Relaxed surfaces of SnWS2 (P63/mmc)

Miller indices refer to the conventional cell with roughly a = 3.2 Å, c = 18.2 Å. A slab's termination, or an adsorbate's site, needn't be the most stable one. Unless it was free, the lattice is the bulk crystal's, which may come from another functional.

A (0001) slab (4 S, 2 Sn and 2 W atoms), relaxed in r2SCAN+rVV10 with the first 3 atoms held:
8
Lattice="3.1839 0 0 -1.5919 2.7573 0 0 0 30.3571" pbc="T T F"
W 1.592 0.919 12.053
S 0 0 13.622
Sn 0 0 16.735
Sn 0 0 7.087
S 0 0 10.488
S 0 0 20.217
W 0 1.838 21.779
S 0 0 23.338
